Relaxed structures: amorphous Al47Zr30Hf15Si8 oxide

A learned potential made each cell by melting and quenching, and DFT then relaxed it at 0 K.

A cell of the glass, with its volume free (Al16Hf5O62Si3Zr11), relaxed in r2SCAN+rVV10:
97
Lattice="10.5253 0 0 0 10.5253 0 0 0 10.5253" pbc="T T T"
O 6.066 8.931 0.429
O 8.609 10.267 0.437
O 3.269 5.443 0.452
O 0.796 5.501 0.468
O 3.229 2.587 0.707
Al 2.017 4.097 0.654
Al 4.468 9.474 0.868
Zr 7.36 3.752 1.126
Zr 1.791 7.202 1.096
O 1.26 9.278 1.155
O 6.906 1.794 1.268
O 9.877 7.423 1.358
O 3.689 8.01 1.43
Zr 5.044 6.343 1.52
Zr 7.94 8.498 1.549
O 9.233 2.529 1.63
O 4.501 0.523 1.737
Al 8.469 0.924 1.784
O 6.918 6.849 1.874
O 5.636 4.428 1.952
Al 3.112 1.625 2.177
O 1.459 3.687 2.323
O 9.133 4.959 2.482
Si 0.792 10.029 2.532
O 9.768 0.023 2.646
O 1.696 0.809 2.63
Al 10.221 3.577 2.582
Al 5.975 1.035 2.681
O 7.295 10.306 2.715
O 1.393 6.545 3.055
Hf 9.867 6.633 3.291
O 4.197 6.181 3.377
O 6.281 2.613 3.548
O 8.557 8.121 3.516
O 3.399 2.445 3.716
O 0.701 9.022 3.817
Zr 4.977 4.234 4.094
Al 1.909 3.394 4.191
O 5.208 0.442 4.263
O 0.107 3.278 4.283
Al 2.692 6.414 4.311
O 8.498 1.39 4.613
O 6.592 5.245 4.634
Zr 8.963 9.855 4.614
O 2.826 4.738 4.803
O 9.314 5.813 5.13
Al 5.48 9.596 5.347
O 2.641 10.147 5.301
Zr 6.648 1.812 5.478
O 4.895 8.021 5.499
Zr 3.541 1.23 5.642
O 1.927 7.313 5.644
Al 1.129 9.211 5.632
O 10.511 0.304 5.7
Si 7.818 5.143 5.659
Zr 9.908 2.226 5.83
O 4.987 2.948 5.766
O 7.19 9.935 5.778
O 1.855 2.512 5.946
O 8.114 3.568 5.914
O 9.87 8.412 5.893
Al 9.287 6.955 6.596
O 5.082 0.264 6.71
O 7.721 6.236 6.884
Al 5.091 7.361 7.07
O 5.219 5.599 7.181
O 7.295 1.637 7.363
O 1.465 9.067 7.455
Hf 1.806 6.998 7.647
O 10.331 3.018 7.71
Al 6.627 10.317 7.702
Hf 1.893 3.084 7.944
O 2.293 5.05 8.024
O 10.279 6.461 7.965
O 6.075 8.546 8.027
O 3.677 7.28 8.222
O 2.552 1.121 8.338
O 8.249 9.987 8.376
O 3.904 3.185 8.588
Zr 4.381 5.196 8.84
Al 6.946 2.237 8.962
O 5.886 0.838 9.221
Zr 1.649 9.782 9.273
O 0.075 0.39 9.395
Al 9.88 3.175 9.438
Si 9.009 0.262 9.494
O 8.613 1.908 9.563
Al 6.503 7.865 9.579
Hf 4.069 1.515 9.688
O 1.234 7.714 9.653
O 6.337 3.611 9.833
O 1.066 3.201 9.885
O 5.611 6.402 9.979
Hf 9.779 6.386 9.977
O 8.173 7.587 10.015
O 8.942 4.543 10.068
O 3.504 10.082 10.07

A cell of the glass, with its volume free (Al18Hf5O65Si3Zr11), relaxed in r2SCAN+rVV10:
102
Lattice="10.5886 0 0 0 10.5886 0 0 0 10.5886" pbc="T T T"
O 2.677 1.829 0.14
O 0.983 7.322 0.198
O 6.012 2.36 0.349
O 6.621 7.847 0.397
O 5.613 10.542 0.466
O 10.396 1.392 0.597
O 4.072 5.453 0.555
O 3.87 8.046 0.624
Hf 5.836 4.39 0.839
Al 1.429 0.61 0.855
O 8.928 8.863 0.872
O 10.561 4.816 1.13
Zr 2.388 3.977 1.164
Si 9.131 4.027 1.293
O 7.941 5.125 1.428
Zr 4.324 1.308 1.477
Zr 9.133 0.119 1.645
O 4.188 3.324 1.723
O 2.866 0.03 1.909
Zr 7.884 7.244 1.908
Al 0.929 7.027 2.048
O 0.449 10.291 2.147
O 2.146 5.728 2.259
O 5.825 5.968 2.327
Zr 3.865 6.987 2.37
O 1.606 2.829 2.541
O 9.1 2.949 2.518
O 6.474 3.587 2.845
O 2.069 8.122 2.829
O 9.999 7.219 2.937
O 7.832 0.521 3.22
O 7.324 8.49 3.224
Al 1.838 9.826 3.195
O 5.215 1.313 3.394
Al 6.887 2.016 3.513
Si 6.068 4.96 3.652
O 4.616 7.825 3.918
Al 1.375 3.058 4.226
Al 9.422 2.939 4.27
O 7.39 5.602 4.332
O 4.691 4.877 4.411
O 2.495 0.364 4.483
Al 10.296 7.966 4.55
O 0.027 4.263 4.604
O 0.496 9.5 4.561
O 0.149 1.802 4.729
O 7.854 2.539 4.934
Hf 7.354 9.653 4.877
Hf 4.167 1.432 5.22
O 2.826 2.992 5.155
Al 0.963 0.373 5.39
O 8.747 8.141 5.356
Al 4.627 7.317 5.586
O 0.678 7.034 5.695
O 5.933 0.319 5.813
O 3.168 6.258 5.809
Al 0.196 5.334 6.029
Zr 7.582 6.62 6.043
O 6.208 8.354 6.011
O 8.54 0.035 6.201
O 5.252 2.833 6.21
Zr 3.785 4.394 6.464
O 3.58 8.548 6.486
O 5.603 5.996 6.552
Al 2.17 7.439 6.627
O 9.181 5.587 6.687
Zr 7.174 1.902 6.911
O 1.536 4.672 6.901
O 3.585 0.608 6.957
O 0.836 0.235 7.128
Al 9.698 0.01 7.535
O 7.5 3.714 7.515
Zr 4.951 9.733 7.492
O 2.949 2.934 8.064
O 8.932 1.452 8.191
O 7.393 6.812 8.164
O 3.975 5.388 8.362
Al 5.636 6.134 8.365
O 1.752 7.608 8.369
Al 1.402 3.834 8.456
Hf 2.446 1.049 8.617
O 6.131 1.23 8.563
O 9.804 9.152 8.64
Zr 8.387 4.963 8.7
O 10.377 4.717 8.785
O 4.813 7.643 8.9
O 6.571 9.399 8.885
O 0.701 2.277 8.955
O 3.946 10.087 9.184
Al 0.775 8.662 9.455
O 6.388 5.051 9.624
Zr 8.086 8.308 9.562
Al 9.671 1.996 9.703
Hf 3.179 6.64 9.725
O 1.855 4.956 9.909
O 1.391 10.199 9.939
Si 6.526 1.02 10.122
O 9.149 6.564 10.061
Al 0.168 5.745 10.184
Al 5.167 8.91 10.244
O 8.774 3.413 10.379
O 8.081 0.762 10.523

A cell of the glass, with its volume free (Al16Hf6O62Si3Zr10), relaxed in r2SCAN+rVV10:
97
Lattice="10.276 0 0 0 10.276 0 0 0 10.276" pbc="T T T"
Al 9.681 9.824 0.156
Al 0.005 2.273 0.295
O 7.623 6.014 0.329
Zr 4.636 3.395 0.394
O 0.97 0.567 0.612
O 8.862 1.101 0.627
O 8.327 8.678 0.772
Hf 3.031 0.163 0.886
Zr 4.467 6.54 0.881
O 6.539 2.811 1.037
Hf 6.39 9.16 1.045
O 2.736 5.79 1.208
O 5.01 0.461 1.355
O 2.736 8.574 1.387
O 2.993 3.189 1.649
Zr 1.311 4.589 1.787
O 5.397 4.998 1.85
Zr 7.433 4.687 1.86
O 0.314 2.526 2.054
O 5.199 7.946 2.267
Al 0.578 0.786 2.513
O 9.49 4.712 2.49
Al 1.461 8.117 2.507
O 0.694 6.555 2.595
O 0.141 9.323 2.592
O 7.247 10.027 2.729
O 2.351 0.84 2.902
Zr 6.362 1.613 2.894
O 7.7 3.081 3.204
O 4.738 2.422 3.414
Al 2.973 2.551 3.363
O 7.689 6.167 3.457
Al 9.538 6.158 3.629
O 9.57 1.078 3.801
O 1.588 3.832 3.782
Al 4.28 8.198 3.775
Zr 9.613 3.116 3.989
O 2.495 8.199 4.005
Zr 8.826 9.493 4.214
O 9.687 7.674 4.602
O 4.595 9.75 4.559
O 4.964 6.848 4.718
Al 6.771 6.844 4.831
O 6.998 8.59 4.847
O 6.819 1.216 5.129
O 9.965 5.143 5.093
O 2.829 2.162 5.155
Zr 2.786 0.142 5.537
O 3.785 4.392 5.471
O 0.801 9.852 5.459
O 8.198 3.491 5.638
Al 6.027 9.916 5.583
O 0.269 2.485 5.823
Zr 1.128 7.789 5.785
Hf 1.646 4.104 5.91
Al 4.01 6.029 5.963
O 2.222 6.13 6.032
Si 7.123 2.451 6.23
Al 4.143 2.853 6.284
O 7.332 6.079 6.316
O 8.683 9.825 6.279
Al 8.783 4.948 6.529
O 5.817 3.263 6.602
O 4.437 1.045 6.684
O 2.984 8.633 6.668
Hf 10.141 0.856 7.029
O 6.162 9.54 7.301
O 1.877 0.715 7.396
O 4.753 6.722 7.445
O 7.903 1.81 7.541
O 2.781 3.318 7.489
O 0.154 4.558 7.51
O 0.388 7.632 7.6
Al 7.882 9.305 7.855
Al 3.667 7.99 8.19
O 8.208 4.817 8.272
Hf 4.972 0.556 8.54
Al 2.04 2.105 8.495
Zr 6.534 6.156 8.475
O 7.952 7.664 8.545
O 0.268 2.036 8.742
O 9.266 10.064 8.684
O 5.632 2.379 9.091
Si 9.815 4.468 9.063
O 2.503 7.018 9.089
Si 0.927 7.247 9.069
O 3.729 9.461 9.268
O 6.722 0.055 9.588
Hf 7.574 1.974 9.584
O 5.029 5.056 9.613
O 10.123 6.046 9.628
O 3.303 1.71 9.681
O 5.595 7.695 9.869
O 0.924 3.893 10.093
Al 8.783 7.263 10.107
O 8.882 3.517 10.161
O 0.263 8.25 10.161

A cell of the glass, with its volume free (Al18Hf5O65Si3Zr11), relaxed in r2SCAN+rVV10:
102
Lattice="10.6795 0 0 0 10.6795 0 0 0 10.6795" pbc="T T T"
O 4.777 0.639 0.146
O 2.124 0.654 0.053
O 2.329 4.027 0.251
Al 1.205 5.356 0.438
O 8.244 3.391 0.524
O 0.072 8.525 0.478
Al 5.96 1.895 0.555
O 4.935 3.367 0.59
Zr 3.985 7.167 0.57
Hf 7.279 5.289 0.668
Zr 0.219 10.531 0.746
O 1.906 6.954 0.921
O 6.07 6.954 0.969
O 10.543 4.474 1.117
Al 9.833 2.716 1.416
O 4.612 8.884 1.53
O 9.3 0.853 1.619
Zr 3.479 10.565 1.634
O 7.919 9.09 1.68
O 0.972 2.093 1.79
O 1.748 9.688 1.85
O 3.833 5.773 2.042
O 6.804 1.635 2.138
Al 6.272 8.439 2.057
Al 4.584 4.186 2.223
Al 1.026 8.033 2.153
Al 7.873 0.076 2.415
O 6.321 4.38 2.449
O 8.474 5.919 2.372
O 3.784 1.717 2.564
Al 10.02 4.977 2.728
O 0.119 6.624 2.917
O 10.391 9.123 2.948
O 9.072 3.35 3.005
Al 7.311 3.114 3.117
O 6.136 10.177 3.107
Zr 8.897 7.729 3.175
O 0.924 4.29 3.438
O 2.454 7.715 3.405
Zr 1.918 2.508 3.566
O 3.49 3.949 3.607
O 6.884 7.88 3.68
Zr 2.393 5.714 3.822
O 3.554 10.264 3.8
Zr 5.048 0.98 4.074
O 0.991 0.893 4.247
O 8.374 10.35 4.171
O 6.277 2.632 4.523
Al 2.808 8.951 4.6
Al 6.88 9.421 4.67
Zr 10.43 10.199 4.759
O 9.49 7.988 5.376
O 1.256 8.891 5.406
O 3.811 2.012 5.52
O 0.762 5.864 5.512
O 3.446 5.956 5.521
O 1.309 3.181 5.691
O 5.761 10.489 5.706
O 9.409 4.152 5.785
O 3.915 8.478 5.924
Si 0.299 4.41 6.149
Al 0.558 7.486 6.244
O 6.963 8.447 6.181
Hf 5.43 2.924 6.454
O 10.328 0.046 6.672
O 6.605 4.558 6.704
Si 3.553 7.02 6.711
O 7.303 2.073 6.833
Al 8.153 3.625 6.849
Al 5.402 8.941 6.805
Al 8.515 8.029 6.951
Hf 2.526 2.362 7.106
O 2.129 7.335 7.437
O 2.538 0.423 7.476
O 3.933 3.924 7.477
O 5.013 7.007 7.494
O 0.457 4.446 7.745
O 7.94 6.543 7.74
O 10.262 7.563 7.766
Al 6.33 5.836 7.923
O 5.042 1.641 8.037
O 8.404 9.545 7.986
Si 9.757 10.497 8.133
Zr 6.871 0.591 8.163
O 5.367 9.775 8.35
O 8.647 3.847 8.516
O 8.979 1.149 8.572
Hf 9.608 5.681 8.695
Zr 3.616 0.151 9.094
O 2.68 2.443 9.149
O 0.175 10.018 9.229
O 6.02 4.998 9.465
Zr 1.171 8.041 9.462
Hf 3.999 4.146 9.561
Al 8.733 2.51 9.705
O 3.556 6.034 9.674
O 0.634 6.117 9.662
O 7.059 1.618 9.889
O 2.989 8.91 9.861
O 8.663 6.132 10.314
O 10.458 2.196 10.359
Al 1.577 2.404 10.669

A cell of the glass, with its volume free (Al16Hf6O62Si2Zr11), relaxed in r2SCAN+rVV10:
97
Lattice="10.3127 0 0 0 10.3127 0 0 0 10.3127" pbc="T T T"
Zr 1.913 6.423 0.063
O 2.098 8.621 0.111
O 9.449 0.775 0.367
Al 6.475 4.691 0.376
O 4.937 8.477 0.64
Al 4.832 6.737 0.728
O 1.54 4.453 0.787
Al 9.08 9.265 0.815
Al 3.461 9.468 0.876
O 7.385 9.927 0.962
Zr 9.86 4.813 1.061
O 8.261 7.595 1.231
Hf 7.546 1.656 1.398
O 4.149 2.649 1.397
Al 2.366 2.989 1.404
O 9.207 3.003 1.694
O 6.641 3.455 1.675
O 5.999 5.891 1.839
O 3.318 6.402 1.75
O 0.53 6.576 1.757
O 10.269 9.414 2.175
O 1.446 1.814 2.439
O 3.255 9.734 2.57
O 8.592 5.234 2.729
Al 0.109 0.723 2.885
O 6.129 1.312 2.882
Hf 7.466 6.778 2.946
Al 0.351 7.852 2.919
O 2.891 3.902 3.025
Zr 5.025 3.256 3.104
O 8.658 1.15 3.158
Zr 8.69 3.378 3.67
Hf 3.056 5.859 3.756
O 1.911 7.777 3.753
Si 3.263 8.779 3.839
O 9.22 7.626 3.927
O 4.449 7.632 3.955
O 0.262 3.519 4.192
O 4.817 5.138 4.347
Zr 2.039 2.488 4.42
O 6.756 3.312 4.375
O 0.608 0.668 4.596
O 4.072 2.104 4.642
Zr 6.942 1.1 4.733
O 6.966 6.774 5.002
O 2.055 4.648 5.323
O 8.734 4.785 5.343
O 3.16 9.55 5.264
Al 5.189 6.626 5.53
O 5.621 10.207 5.493
O 8.664 1.968 5.553
Al 0.2 4.648 5.578
O 0.448 6.388 5.937
O 8.042 9.593 5.918
O 3.259 6.763 5.976
Zr 9.031 7.369 5.953
Zr 9.82 0.475 6.306
Zr 6.967 4.262 6.266
O 2.07 1.895 6.399
Zr 4.128 1.045 6.52
O 6.121 2.284 6.522
Al 3.513 8.41 6.615
O 5.234 8.027 6.716
O 10.303 8.846 6.832
Al 2.001 5.852 6.867
Al 6.485 9.267 6.881
O 5.443 5.372 6.983
O 0.338 4.119 7.27
O 8.482 6.098 7.595
O 2.995 9.639 7.744
O 5.832 0.286 7.906
O 7.78 3.531 7.932
O 2.855 4.666 7.97
Al 6.923 1.882 8.104
O 3.925 2.189 8.136
O 8.53 1.042 8.155
Hf 1.894 2.884 8.194
O 1.757 7.119 8.183
O 0.639 0.785 8.323
Al 9.286 4.476 8.477
Al 4.544 5.162 8.529
O 7.148 8.573 8.521
Hf 1.206 8.976 8.579
Si 9.712 1.415 9.23
O 10.079 2.991 9.352
Zr 8.154 7 9.428
O 5.175 3.927 9.649
O 10.241 5.778 9.553
O 3.796 6.322 9.634
O 9.72 8.579 9.614
O 6.225 6.3 9.767
Hf 6.019 9.805 9.826
O 6.498 1.661 9.868
Al 4.322 2.224 9.948
O 2.416 2.346 10.035
O 8.172 4.834 10.118
O 4.248 0.422 10.263

A cell of the glass, with its volume free (Al18Hf5O65Si3Zr11), relaxed in r2SCAN+rVV10:
102
Lattice="10.5857 0 0 0 10.5857 0 0 0 10.5857" pbc="T T T"
Al 1.066 4.824 0.174
O 7.562 6.034 0.301
O 9.386 8.246 0.295
Zr 7.495 3.887 0.395
O 0.76 0.933 0.867
Zr 0.371 9.444 1.019
Zr 2.765 1.257 1.236
O 9.108 2.444 1.241
Hf 9.396 6.447 1.201
O 4.88 0.932 1.289
O 5.688 3.758 1.276
O 7.681 10.008 1.27
Al 7.784 1.156 1.384
Hf 4.123 5.084 1.361
O 3.271 3.244 1.586
O 0.22 4.834 1.738
O 2.285 9.677 1.799
O 0.442 7.431 2.017
O 8.226 4.83 2.241
O 7.969 7.513 2.488
Si 8.083 9.157 2.634
O 7.005 1.851 2.75
O 2.901 5.812 2.848
O 9.686 9.578 2.798
Zr 5.031 2.343 2.871
O 5.404 5.71 2.95
Hf 9.756 3.387 3.103
Al 7.126 6.038 3.096
O 3.343 1.247 3.256
Zr 1.053 6.227 3.532
Al 2.45 9.479 3.533
O 9.271 1.39 3.73
O 1.055 3.185 3.692
O 7.124 9.624 3.844
O 1.426 0.147 4.197
O 9.999 5.271 4.211
O 1.52 8.122 4.343
O 3.94 9.365 4.35
Al 7.632 1.797 4.486
O 3.899 3.508 4.451
O 8.308 3.451 4.603
Zr 4.05 5.509 4.622
Zr 2.197 2.04 4.802
O 7.441 6.09 4.799
O 5.876 2.013 4.861
Zr 10.148 10.521 4.865
O 5.072 7.249 5.349
Al 8.692 4.96 5.429
O 2.136 5.643 5.421
O 9.068 8.907 5.477
Al 7.275 9.518 5.595
Si 4.345 8.684 5.726
O 0.351 1.619 5.787
O 7.862 0.633 5.936
O 5.405 4.931 6.126
Al 1.428 8.111 6.139
O 0.046 6.875 6.296
Al 6.413 6.458 6.357
Zr 5.259 2.939 6.508
O 5.488 9.59 6.465
O 3.355 1.977 6.639
Al 0.898 5.306 6.749
Al 9.019 7.613 6.739
O 3.115 8.204 6.695
O 9.757 4.269 6.789
O 7.248 8.106 6.755
O 0.711 9.593 6.781
Al 10.467 2.625 7.067
O 7.303 3.1 7.095
O 8.091 5.882 7.066
O 1.375 3.641 7.225
Al 7.547 1.302 7.647
O 9.26 1.759 8.049
Al 8.188 4.329 8.037
O 5.705 1.566 8.05
O 1.623 6.359 8.13
O 5.49 6.83 8.068
Al 6.127 8.847 8.135
O 9.585 8.164 8.335
Hf 2.616 2.55 8.44
O 3.836 4.231 8.352
O 1.053 1.209 8.492
Al 0.56 10.079 8.466
O 7.399 10.233 8.549
Zr 3.616 6.109 8.773
O 6.758 4.814 9.09
Al 0.416 7.346 9.084
O 4.927 9.466 9.275
O 7.116 7.926 9.419
O 9.044 3.783 9.545
Al 8.509 9.103 9.548
Si 6.486 6.408 9.624
O 1.24 8.828 9.622
Hf 5.393 0.651 9.849
O 9.813 10.421 9.765
O 3.467 1.384 9.851
Zr 10.138 1.971 9.975
O 1.202 3.26 9.996
O 10.514 6.011 10.088
O 7.147 1.77 10.436
O 5.012 6.266 10.425
O 2.638 5.595 10.578
